Relaxed point defects in ZnBe7Li8O12 (P1)

Each is one defect in a periodic cell, named by the atoms that it adds and removes. Nearby atoms may have rearranged, and its site needn't be the most stable one. Unless it was free, the lattice is the bulk crystal's, which may come from another functional.

F in place of one O atom (Be28FLi32O47Zn4, charge -1), loosely relaxed in r2SCAN:
112
Lattice="-10.4766 -0.0453 -0.0105 -0.0453 -10.4929 -0.0048 -5.2076 5.2274 7.9981" pbc="T T T"
O -8.73 -8.886 0.001
O -3.432 -8.905 0.005
O -8.723 -3.703 -0.006
O -3.387 -3.746 0.048
O -4.901 -1.61 0.431
O -10.284 -6.74 0.53
O -4.986 -6.729 0.488
O -10.212 -1.493 0.521
Li -6.571 -7.946 0.717
Li -1.311 -7.961 0.784
Li -6.444 -2.715 0.824
Li -1.241 -2.716 0.783
Zn -1.258 -5.344 0.937
Be -3.821 -7.724 1.049
Zn -6.439 -5.405 0.956
Be -9.028 -2.489 1.041
Be -3.76 -2.509 1.049
Zn -1.19 -0.124 0.966
Be -9.084 -7.694 1.052
Li -9.143 -5.208 1.15
Li -9 0.01 1.114
Li -3.878 -5.242 1.181
Zn -6.274 -0.109 1.175
Li -3.86 -0.013 1.156
O -7.86 -6.609 1.327
O -7.766 -1.473 1.301
O -2.564 -6.658 1.352
O -2.505 -1.446 1.371
O -11.417 -4.057 2.148
O -11.396 1.2 2.149
O -6.172 -4.063 2.177
F -6.373 -8.296 2.479
O -3.977 -8.055 2.689
O -9.243 -8.019 2.72
O -9.219 -2.79 2.712
O -3.967 -2.787 2.733
Li -10.727 -6.779 2.917
Be -2.969 -6.734 2.926
Li -10.67 -1.547 2.938
Be -8.15 -1.489 2.892
Be -2.913 -1.484 2.947
Be -8.228 -6.689 2.952
Li -5.394 -1.448 3.013
Be -5.025 1.272 3.032
Li -5.517 -6.771 3.065
Be -10.203 -4.012 3.122
Be -4.952 -3.996 3.141
Be -10.179 1.242 3.114
O -9.232 -5.391 3.244
Li -7.752 -3.946 3.193
Li -2.494 -3.939 3.219
O -9.165 -0.161 3.234
Li -7.762 1.253 3.164
Li -2.502 1.288 3.191
O -3.961 -5.416 3.272
O -3.837 -0.177 3.307
O -12.307 -7.035 4.025
O -12.254 -1.813 4.049
O -7.047 -1.782 4.043
O -7.201 -6.873 4.21
O -10.592 -3.903 4.713
O -5.342 -3.886 4.728
O -10.583 1.332 4.7
O -5.38 1.351 4.65
Li -9.15 -2.509 4.822
Li -3.897 2.741 4.846
Li -9.124 2.775 4.825
Be -9.295 -5.023 4.871
Be -4.028 -5.029 4.89
Li -3.891 -2.495 4.861
Be -9.279 0.22 4.863
Be -4.021 0.237 4.855
Li -11.792 -5.478 5.127
Li -6.597 -5.368 5.126
Be -11.874 -2.971 5.086
Be -6.649 -2.933 5.071
Li -11.824 -0.202 5.082
Li -6.587 -0.177 5.062
Be -11.88 2.292 5.067
Be -6.677 2.348 5.089
O -13.237 -4.075 5.264
O -8.014 -4.019 5.253
O -13.251 1.206 5.26
O -8.011 1.231 5.256
O -9.679 -6.191 5.871
O -4.378 -6.206 5.902
O -9.603 -0.969 5.867
O -4.36 -0.938 5.9
O -11.763 -2.601 6.678
O -6.514 -2.584 6.671
O -11.767 2.645 6.658
O -6.484 2.641 6.699
Li -5.041 -3.96 6.789
Be -7.567 -3.918 6.846
Li -5.019 1.247 6.759
Li -10.261 1.294 6.801
Be -12.803 -3.977 6.88
Li -10.296 -4.034 6.864
Be -10.733 -1.312 6.947
Be -12.801 1.313 6.851
Be -7.539 1.299 6.852
O -6.597 -5.223 7.041
Li -8.079 -1.342 7.048
Be -5.508 -1.296 6.966
O -11.807 0.015 7.037
O -6.576 0.004 7.01
Be -10.744 3.934 6.994
Li -8.067 3.923 7.01
Be -5.474 3.942 6.975
O -11.848 -5.255 7.113
Li -13.302 -1.343 7.059
Li -13.242 3.895 7.127

F in place of one O atom (Be28FLi32O47Zn4, atomic moments summing to 0.6 μB), loosely relaxed in r2SCAN:
112
Lattice="-10.4766 -0.0453 -0.0105 -0.0453 -10.4929 -0.0048 -5.2076 5.2274 7.9981" pbc="T T T"
O -8.703 -8.905 0.01
O -3.442 -8.896 0.009
O -8.686 -3.676 0.01
O -3.411 -3.717 0.039
O -4.934 -1.582 0.433
O -10.243 -6.738 0.533
O -5.009 -6.741 0.529
O -10.203 -1.487 0.519
Li -6.558 -7.968 0.717
Li -1.289 -7.959 0.787
Li -6.497 -2.739 0.771
Li -1.255 -2.705 0.793
Be -3.812 -7.711 1.047
Zn -6.451 -5.389 0.964
Zn -1.225 -5.354 0.959
Be -3.776 -2.496 1.047
Zn -6.318 -0.161 0.958
Zn -1.185 -0.122 0.964
Be -9.064 -7.714 1.063
Be -9.028 -2.472 1.054
Li -9.035 0.023 1.135
Li -3.845 0.008 1.11
Li -9.102 -5.223 1.157
Li -3.868 -5.232 1.169
O -7.747 -1.422 1.342
O -7.798 -6.675 1.367
O -2.558 -6.66 1.352
O -2.531 -1.413 1.362
O -11.413 -4.048 2.151
O -6.177 -4.027 2.158
O -11.394 1.192 2.152
F -6.318 -8.805 2.434
O -9.25 -8.023 2.733
O -3.993 -8.022 2.72
O -9.213 -2.775 2.713
O -3.979 -2.766 2.724
Li -10.711 -6.776 2.936
Be -2.968 -6.707 2.93
Li -5.468 -1.554 2.929
Be -8.17 -1.475 2.922
Be -2.955 -1.459 2.932
Li -5.51 -6.799 2.964
Be -8.212 -6.708 2.952
Li -10.683 -1.538 2.954
Be -10.194 -4.001 3.118
Be -4.956 -3.996 3.126
Be -10.187 1.237 3.125
O -9.2 -5.392 3.242
Li -7.746 -3.932 3.194
Li -2.506 -3.912 3.197
Be -4.885 1.288 3.199
Li -2.472 1.328 3.198
O -3.96 -5.397 3.256
O -9.167 -0.158 3.257
O -3.965 -0.126 3.266
Li -7.831 1.289 3.284
O -12.31 -7.039 4.028
O -12.294 -1.77 4.039
O -7.045 -1.752 4.048
O -7.105 -6.956 4.106
O -10.594 -3.892 4.702
O -5.355 -3.881 4.71
O -10.574 1.328 4.711
O -5.327 1.377 4.742
Li -9.155 -2.505 4.843
Li -3.92 -2.491 4.844
Li -9.142 2.748 4.845
Be -9.284 -5.017 4.863
Be -4.044 -5.006 4.875
Be -9.273 0.213 4.885
Be -4.011 0.229 4.902
Li -3.865 2.775 4.876
Li -11.825 -5.447 5.071
Li -6.591 -5.396 5.097
Be -11.893 -2.949 5.068
Be -6.648 -2.923 5.073
Li -11.807 -0.204 5.093
Li -6.555 -0.182 5.104
Be -11.866 2.285 5.065
Be -6.639 2.345 5.104
O -13.252 -4.043 5.241
O -13.226 1.186 5.246
O -8.011 -4.011 5.252
O -7.994 1.227 5.266
O -9.641 -6.202 5.859
O -4.383 -6.183 5.896
O -9.6 -0.965 5.898
O -4.352 -0.949 5.903
O -11.759 -2.604 6.671
O -6.506 -2.577 6.676
O -11.754 2.632 6.654
O -6.499 2.669 6.704
Be -12.812 -3.963 6.844
Li -10.293 -4.018 6.81
Li -5.038 -3.966 6.785
Be -7.565 -3.914 6.848
Be -12.79 1.3 6.848
Li -10.257 1.259 6.805
Li -5.023 1.285 6.8
Be -7.539 1.311 6.865
Be -10.728 3.911 6.933
O -11.863 -5.272 7.016
O -6.596 -5.214 7.042
Li -13.297 -1.365 7.042
Be -10.739 -1.319 6.967
Li -8.05 -1.336 7.046
Be -5.493 -1.294 6.977
O -11.815 0.003 7.047
O -6.561 0.022 7.039
Li -8.05 3.926 7.029
Be -5.476 3.962 6.974
Li -13.272 3.889 7.059

F in place of one O atom (Be56FLi64O95Zn8, charge +1), relaxed in r2SCAN:
224
Lattice="-10.4686 -0.0416 7.9905 -0.0372 -10.4892 7.9963 10.4847 0.049 8.0115" pbc="T T T"
Li -0.211 -1.479 2.983
Be 2.285 -1.423 2.987
O -3.926 -0.128 3.265
O 1.316 -0.093 3.288
O -1.805 -1.728 4.061
O 3.43 -1.692 4.08
O -0.118 -3.856 4.729
Be 1.192 -4.974 4.887
Li 1.307 -2.462 4.88
Be -1.41 -2.901 5.089
Li -1.335 -0.144 5.11
Li 3.903 -0.139 5.144
O -2.773 -3.992 5.269
O 2.461 -3.964 5.275
O 0.845 -6.161 5.894
O -4.342 -0.937 5.894
O 0.876 -0.909 5.916
O 6.112 -0.899 5.919
O -1.277 -2.547 6.692
O 3.952 -2.518 6.703
Li 0.192 -3.944 6.801
Be -2.335 -3.889 6.866
Be 2.899 -3.858 6.874
Be -5.471 -1.289 6.95
Be -0.289 -6.508 6.973
Li 2.383 -6.489 7.034
Li -2.798 -1.312 7.042
Be -0.261 -1.263 6.984
Be 4.974 -1.242 7.001
O -1.36 -5.184 7.061
O 3.879 -5.153 7.057
Li 2.414 -1.273 7.087
Li 7.659 -1.258 7.086
O -3.444 -3.637 8.021
O 1.8 -3.632 8.039
O 0.259 -6.704 8.526
O -4.955 -1.441 8.543
O 0.279 -1.446 8.538
O 5.509 -1.417 8.552
Li -1.279 -7.949 8.805
Li -6.512 -2.745 8.785
Li -1.237 -2.708 8.807
Li 3.99 -2.675 8.82
Zn -6.427 -0.206 8.902
Zn -6.439 -5.373 8.982
Zn -1.194 -5.365 8.973
Zn 4.016 -5.313 8.967
Zn -1.154 -0.12 8.979
Zn 4.059 -0.086 8.991
Zn 9.288 -0.065 8.988
Be -3.812 -7.691 9.072
Be 1.43 -7.669 9.086
Be -9.033 -2.461 9.08
Be -3.775 -2.454 9.075
Be 1.453 -2.427 9.082
Be 6.687 -2.401 9.083
Li 1.342 -10.417 9.197
Li -3.844 -5.193 9.165
Li 1.383 -5.173 9.181
Li 6.613 -5.142 9.168
O -2.546 -6.648 9.365
O 2.695 -6.631 9.383
O -7.752 -1.399 9.409
O -2.512 -1.41 9.372
O 2.716 -1.38 9.373
O 7.952 -1.36 9.378
O -0.946 -9.247 10.172
O -6.164 -4.003 10.176
O -0.92 -4.011 10.177
O 4.31 -3.985 10.19
O -3.99 -7.996 10.737
O -9.215 -2.762 10.741
O -3.96 -2.759 10.737
O 1.265 -2.726 10.748
O 1.241 -7.97 10.753
O 6.504 -2.705 10.751
Be -2.953 -6.693 10.946
Be 7.51 -6.636 10.945
Be -2.93 -1.459 10.944
Li -5.452 -6.756 10.963
Li -0.219 -6.717 10.984
Be 2.281 -6.661 10.962
Li 5.03 -6.626 10.981
Li -5.461 -1.612 10.974
Li -0.195 -1.481 10.987
Li 5.048 -1.454 10.979
Be 2.307 -1.422 10.953
Be 7.544 -1.4 10.959
Be -4.97 -9.219 11.136
Be -10.19 -3.997 11.136
Be -4.939 -3.992 11.142
Be 0.293 -3.953 11.15
Be 0.254 -9.194 11.155
Li -2.517 -9.145 11.208
Li -7.742 -3.925 11.209
Li -2.489 -3.914 11.214
Li 2.742 -3.871 11.222
Be 5.528 -3.924 11.155
Li 7.982 -3.85 11.221
O -3.966 -0.122 11.241
Li 2.654 -9.104 11.31
O -9.181 -5.39 11.258
O -3.945 -5.376 11.269
O 1.305 -5.35 11.284
O 6.536 -5.33 11.279
O 1.319 -0.101 11.272
O -7.055 -6.985 12.044
O 3.438 -6.969 12.044
O -1.818 -6.968 12.061
O 8.634 -6.951 12.053
O -1.809 -1.712 12.067
O 3.446 -1.698 12.066
O -5.368 -9.115 12.722
O -0.137 -9.095 12.739
O 5.085 -9.091 12.713
O -5.343 -3.864 12.726
O -0.107 -3.843 12.733
O 5.132 -3.827 12.74
Li -3.928 -7.712 12.845
Be -4.047 -10.243 12.875
Be 1.168 -10.216 12.908
Be 6.427 -10.225 12.917
Li 1.277 -7.69 12.888
Li 6.555 -7.656 12.893
Be -4.029 -4.994 12.891
Be 1.205 -4.964 12.903
Be 6.445 -4.944 12.903
Li -3.902 -2.485 12.867
Li 1.326 -2.45 12.86
Li 6.575 -2.432 12.86
Be -6.662 -8.151 13.069
Be -1.433 -8.138 13.095
Be 3.808 -8.109 13.108
Li -6.581 -5.401 13.088
Li -1.338 -5.383 13.108
Li 3.893 -5.367 13.117
Li 9.128 -5.35 13.111
Be -6.644 -2.914 13.093
Be -1.404 -2.89 13.095
Be 3.84 -2.866 13.096
Li -1.315 -0.143 13.111
Li 3.919 -0.107 13.09
O -8.035 -9.251 13.266
O -2.794 -9.228 13.27
O 2.442 -9.201 13.283
O 7.672 -9.201 13.273
O -2.763 -3.987 13.271
O 2.475 -3.955 13.284
O -4.37 -6.172 13.905
O 0.868 -6.142 13.922
O 6.103 -6.123 13.921
O 0.881 -0.901 13.907
Li -5.039 -9.183 14.749
O -6.541 -7.793 14.673
O -1.302 -7.785 14.699
O 3.949 -7.758 14.695
O 9.173 -7.743 14.694
O -1.272 -2.536 14.698
O 3.976 -2.503 14.703
Li 0.169 -9.179 14.815
Li 5.415 -9.156 14.827
Be -7.582 -9.141 14.844
Li -5.036 -3.947 14.795
Li 0.202 -3.929 14.808
Li 5.445 -3.92 14.803
Be -2.36 -9.132 14.867
Be 2.883 -9.104 14.882
Be 8.12 -9.086 14.879
Be -2.328 -3.882 14.871
Be 2.914 -3.858 14.876
O -6.579 -10.419 15.04
Be -5.514 -6.507 14.965
Li -2.821 -6.528 15.044
Be -0.277 -6.496 14.991
Be 4.965 -6.472 14.998
Be -0.254 -1.253 14.986
Li 2.417 -1.275 15.03
O -1.384 -10.426 15.064
O 3.865 -10.396 15.07
O 9.103 -10.375 15.07
Li 2.406 -6.514 15.09
Li 7.642 -6.492 15.089
O -1.35 -5.174 15.066
O 3.889 -5.148 15.075
O -3.484 -8.894 16.022
O 1.782 -8.86 16.036
O 7.019 -8.842 16.037
O -3.435 -3.641 16.028
O 1.827 -3.595 16.047
O -8.627 -8.928 16.066
O -5.006 -6.714 16.532
O 0.249 -6.679 16.549
O 0.291 -1.427 16.544
O 5.493 -6.656 16.554
Li -6.556 -7.906 16.67
Li -1.263 -7.94 16.799
Li 3.969 -7.915 16.817
Li -1.242 -2.696 16.808
Be -3.812 -7.679 17.043
Zn -1.208 -5.354 16.98
Li -3.793 -10.463 17.126
Be 1.429 -7.662 17.079
Li 1.383 -10.415 17.173
Li 6.611 -10.393 17.181
Li 1.391 -5.162 17.176
O -2.557 -6.651 17.358
O 2.694 -6.614 17.366
F -6.217 -9.255 18.187
O -0.941 -9.239 18.164
O 4.295 -9.214 18.182
O -0.919 -3.995 18.175
O -4.038 -7.999 18.714
O 1.25 -7.965 18.746
Be 2.29 -6.66 18.948
Li -0.209 -6.719 18.97
Be 0.275 -9.195 19.137
Be -4.866 -9.224 19.214
Li -2.479 -9.098 19.209
Li 2.723 -9.115 19.208
O -0.128 -9.093 20.724
Li 1.31 -7.693 20.847
Be 1.184 -10.213 20.884
Be -1.415 -8.141 21.09
Li 0.192 -9.18 22.8

F in place of one O atom (Be28FLi32O47Zn4, charge +1), loosely relaxed in HSE06:
112
Lattice="-10.4766 -0.0453 -0.0105 -0.0453 -10.4929 -0.0048 -5.2076 5.2274 7.9981" pbc="T T T"
O -3.498 -8.906 0.016
O -8.66 -3.664 0.042
O -3.45 -3.647 0.019
O -8.639 -8.939 0.067
O -10.225 -6.754 0.508
O -5.021 -6.726 0.512
O -10.188 -1.492 0.505
O -4.966 -1.455 0.514
Li -6.577 -7.906 0.671
Li -1.28 -7.956 0.807
Li -6.528 -2.757 0.795
Li -1.245 -2.713 0.822
Zn -6.437 -0.226 0.89
Be -3.828 -7.689 1.035
Zn -6.465 -5.376 0.962
Zn -1.212 -5.389 0.974
Zn -1.17 -0.143 0.976
Be -9.051 -7.716 1.072
Li -3.861 -5.207 1.127
Be -9.032 -2.466 1.076
Be -3.787 -2.455 1.064
Li -3.762 0.008 1.107
Li -9.099 -5.231 1.165
Li -9.086 0.015 1.179
O -7.791 -6.683 1.376
O -2.576 -6.668 1.36
O -7.757 -1.411 1.417
O -2.526 -1.424 1.375
O -11.406 -4.073 2.158
O -6.171 -4.026 2.167
O -11.379 1.187 2.151
F -6.176 1.213 2.183
O -9.248 -8.027 2.734
O -4.059 -8.015 2.699
O -9.232 -2.772 2.729
O -3.98 -2.768 2.721
Be -8.213 -6.72 2.945
Be -2.991 -6.695 2.929
Be -2.961 -1.465 2.939
Li -10.701 -6.793 2.992
Li -5.454 -6.699 2.99
Li -5.479 -1.639 3.001
Li -10.688 -1.547 3.019
Be -8.204 -1.479 2.974
Be -10.192 -4.012 3.13
Be -4.949 -4 3.13
Be -10.179 1.235 3.137
Li -7.744 -3.917 3.196
Li -2.502 -3.903 3.186
O -3.974 -0.127 3.243
Be -4.841 1.252 3.201
Li -2.446 1.397 3.188
O -9.184 -5.401 3.266
O -3.957 -5.385 3.267
O -9.166 -0.148 3.281
Li -7.788 1.344 3.29
O -12.336 -7.046 4.024
O -7.053 -7.028 4.027
O -12.307 -1.767 4.046
O -7.062 -1.753 4.073
O -10.601 -3.899 4.707
O -5.36 -3.88 4.71
O -10.59 1.342 4.715
O -5.36 1.343 4.689
Be -9.279 -5.019 4.872
Be -4.056 -4.986 4.882
Li -9.159 -2.512 4.872
Li -3.922 -2.491 4.861
Be -9.274 0.23 4.892
Be -4.028 0.229 4.898
Li -9.161 2.731 4.867
Li -3.902 2.78 4.878
Li -11.843 -5.432 5.063
Li -6.596 -5.422 5.092
Be -11.903 -2.944 5.065
Be -6.663 -2.939 5.091
Li -11.824 -0.187 5.086
Li -6.575 -0.192 5.122
Be -11.881 2.295 5.074
Be -6.636 2.318 5.089
O -13.261 -4.035 5.266
O -8.017 -4.017 5.271
O -13.255 1.21 5.265
O -7.998 1.238 5.275
O -9.613 -6.215 5.872
O -4.395 -6.173 5.887
O -9.604 -0.954 5.896
O -4.374 -0.944 5.892
Li -10.273 -3.961 6.746
O -11.775 -2.575 6.659
O -6.524 -2.583 6.688
O -11.748 2.671 6.665
O -6.485 2.667 6.675
Li -5.05 -3.971 6.799
Be -12.803 -3.922 6.844
Li -10.263 1.268 6.789
Li -5.021 1.283 6.82
Be -7.58 -3.921 6.865
Be -12.793 1.321 6.859
Be -7.55 1.333 6.867
Be -10.7 3.936 6.934
O -11.804 -5.203 7.032
Li -13.305 -1.311 7
Be -10.749 -1.289 6.954
Li -8.047 -1.322 7.017
Be -5.509 -1.296 6.974
O -11.814 0.032 7.042
Li -13.295 3.911 6.987
Li -8.02 3.907 7.015
Be -5.483 3.962 6.97
O -6.605 -5.217 7.052
O -6.574 0.034 7.055

F in place of one O atom (Be28FLi32O47Zn4, atomic moments summing to 0.6 μB), relaxed in HSE06:
112
Lattice="-10.4766 -0.0453 -0.0105 -0.0453 -10.4929 -0.0048 -5.2076 5.2274 7.9981" pbc="T T T"
O -8.695 -8.905 0.013
O -3.436 -8.897 0.008
O -8.677 -3.675 0.01
O -3.403 -3.717 0.045
O -4.934 -1.577 0.426
O -10.242 -6.74 0.52
O -5.006 -6.744 0.516
O -10.199 -1.489 0.509
Li -6.563 -7.959 0.726
Li -1.29 -7.957 0.806
Li -6.495 -2.737 0.792
Li -1.255 -2.701 0.809
Be -3.811 -7.709 1.043
Zn -6.447 -5.399 0.966
Zn -1.228 -5.364 0.96
Be -3.775 -2.491 1.043
Zn -6.324 -0.167 0.963
Zn -1.182 -0.131 0.965
Be -9.063 -7.71 1.061
Li -9.098 -5.227 1.144
Be -9.025 -2.469 1.051
Li -9.03 0.019 1.123
Li -3.83 0.008 1.099
Li -3.863 -5.238 1.159
O -7.806 -6.675 1.375
O -2.566 -6.663 1.361
O -7.753 -1.424 1.354
O -2.538 -1.413 1.369
O -11.409 -4.052 2.149
O -6.173 -4.034 2.159
O -11.389 1.185 2.153
F -6.315 -8.838 2.424
O -9.256 -8.021 2.73
O -3.995 -8.025 2.714
O -9.215 -2.773 2.708
O -3.985 -2.766 2.719
Be -2.976 -6.712 2.934
Be -8.176 -1.477 2.929
Be -2.961 -1.466 2.934
Li -10.708 -6.784 2.972
Li -5.511 -6.82 2.996
Be -8.221 -6.709 2.955
Li -5.462 -1.562 2.975
Li -10.679 -1.549 2.988
Be -10.191 -4.004 3.115
Be -4.953 -4.001 3.126
Be -10.183 1.233 3.125
O -9.2 -5.389 3.246
Li -7.742 -3.924 3.184
Li -2.503 -3.904 3.185
Be -4.881 1.281 3.2
Li -2.469 1.334 3.186
O -3.961 -5.397 3.262
O -9.167 -0.157 3.264
O -3.966 -0.13 3.272
Li -7.835 1.298 3.28
O -12.313 -7.042 4.03
O -12.298 -1.774 4.041
O -7.113 -6.958 4.111
O -7.049 -1.754 4.053
O -10.593 -3.891 4.695
O -5.353 -3.881 4.707
O -10.573 1.329 4.708
O -5.323 1.379 4.741
Be -9.291 -5.01 4.859
Be -4.049 -5.002 4.873
Li -9.154 -2.508 4.856
Li -3.92 -2.491 4.856
Be -9.278 0.219 4.884
Be -4.015 0.234 4.9
Li -9.141 2.749 4.857
Li -3.863 2.775 4.889
Li -11.83 -5.445 5.068
Li -6.596 -5.396 5.094
Be -11.898 -2.957 5.066
Be -6.653 -2.932 5.073
Li -11.811 -0.204 5.09
Li -6.561 -0.179 5.102
Be -11.873 2.277 5.063
Be -6.645 2.337 5.103
O -13.255 -4.04 5.245
O -13.228 1.187 5.248
O -8.013 -4.01 5.255
O -7.997 1.23 5.269
O -9.642 -6.199 5.855
O -4.381 -6.181 5.893
O -9.6 -0.965 5.891
O -4.352 -0.948 5.899
O -11.752 2.635 6.647
O -11.76 -2.602 6.663
O -6.508 -2.574 6.669
O -6.5 2.672 6.697
Be -12.808 -3.955 6.844
Li -10.293 -4.011 6.809
Li -5.039 -3.96 6.787
Be -7.558 -3.908 6.847
Be -12.783 1.306 6.846
Li -10.256 1.263 6.809
Li -5.022 1.293 6.802
Be -7.535 1.318 6.865
Be -10.729 3.915 6.928
O -11.861 -5.269 7.013
O -6.594 -5.211 7.041
Li -13.295 -1.359 7.017
Be -10.74 -1.316 6.961
Li -8.048 -1.329 7.022
Be -5.496 -1.289 6.972
O -11.811 0.005 7.046
O -6.558 0.026 7.036
Li -13.268 3.895 7.036
Li -8.048 3.933 7.002
Be -5.478 3.967 6.97

F in place of one O atom (Be28FLi32O47Zn4, charge -1), relaxed in HSE06:
112
Lattice="-10.4766 -0.0453 -0.0105 -0.0453 -10.4929 -0.0048 -5.2076 5.2274 7.9981" pbc="T T T"
O -8.72 -8.886 0.005
O -3.427 -8.904 0.006
O -8.715 -3.697 -0.004
O -3.379 -3.746 0.053
O -4.901 -1.61 0.424
O -10.283 -6.745 0.517
O -4.983 -6.727 0.474
O -10.206 -1.495 0.509
Li -6.577 -7.931 0.718
Li -1.312 -7.96 0.802
Li -6.443 -2.708 0.847
Li -1.239 -2.712 0.8
Zn -1.256 -5.354 0.94
Be -3.821 -7.721 1.046
Zn -6.44 -5.413 0.956
Be -9.023 -2.483 1.04
Be -3.756 -2.505 1.048
Zn -1.185 -0.135 0.968
Be -9.083 -7.69 1.052
Li -9.14 -5.209 1.136
Li -8.998 0.008 1.104
Li -3.872 -5.246 1.172
Zn -6.266 -0.109 1.176
Li -3.849 -0.014 1.151
O -7.872 -6.605 1.334
O -7.768 -1.465 1.307
O -2.571 -6.662 1.361
O -2.509 -1.445 1.376
O -11.411 -4.065 2.148
O -11.392 1.19 2.148
O -6.169 -4.071 2.176
F -6.373 -8.312 2.464
O -3.979 -8.064 2.685
O -9.252 -8.017 2.718
O -9.22 -2.786 2.709
O -3.971 -2.788 2.728
Be -2.98 -6.741 2.93
Be -8.155 -1.488 2.895
Li -10.725 -6.787 2.951
Be -8.237 -6.693 2.954
Li -10.663 -1.556 2.975
Be -2.918 -1.49 2.951
Li -5.386 -1.448 3.049
Be -5.026 1.268 3.029
Li -5.525 -6.795 3.089
Be -10.198 -4.014 3.121
Be -4.95 -4 3.139
Be -10.178 1.238 3.113
Li -7.747 -3.936 3.183
Li -2.491 -3.931 3.207
O -9.165 -0.159 3.242
Li -7.77 1.266 3.163
Li -2.498 1.291 3.18
O -9.23 -5.391 3.25
O -3.966 -5.421 3.278
O -3.825 -0.179 3.315
O -12.312 -7.039 4.026
O -12.253 -1.82 4.048
O -7.051 -1.783 4.045
O -7.212 -6.878 4.217
O -5.376 1.349 4.644
O -10.591 -3.905 4.708
O -5.341 -3.886 4.723
O -10.584 1.33 4.695
Li -9.149 -2.511 4.835
Li -9.125 2.776 4.838
Be -9.302 -5.017 4.871
Be -4.034 -5.024 4.888
Li -3.891 -2.494 4.87
Be -9.283 0.228 4.863
Be -4.019 0.239 4.853
Li -3.894 2.739 4.859
Li -11.8 -5.477 5.125
Li -6.605 -5.369 5.124
Be -11.879 -2.98 5.085
Be -6.654 -2.94 5.07
Li -11.831 -0.204 5.077
Li -6.592 -0.173 5.06
Be -11.887 2.284 5.064
Be -6.683 2.339 5.087
O -13.241 -4.072 5.269
O -8.017 -4.016 5.257
O -13.252 1.208 5.265
O -8.015 1.237 5.263
O -9.68 -6.19 5.869
O -4.377 -6.208 5.896
O -9.602 -0.968 5.861
O -4.36 -0.938 5.897
O -11.766 2.648 6.65
O -11.761 -2.599 6.671
O -6.515 -2.583 6.664
O -6.482 2.642 6.69
Li -5.041 -3.956 6.792
Be -7.561 -3.914 6.846
Li -10.262 1.299 6.805
Li -5.017 1.251 6.761
Be -12.798 -3.97 6.878
Li -10.296 -4.031 6.867
Be -10.735 -1.306 6.94
Be -12.796 1.32 6.851
Be -7.533 1.305 6.854
O -6.594 -5.223 7.042
Li -13.301 -1.337 7.035
Li -8.077 -1.337 7.023
Be -5.512 -1.292 6.96
O -11.805 0.019 7.033
O -6.573 0.008 7.011
Be -10.745 3.937 6.99
Li -8.065 3.929 6.986
Be -5.475 3.946 6.97
O -11.847 -5.253 7.113
Li -13.24 3.898 7.104
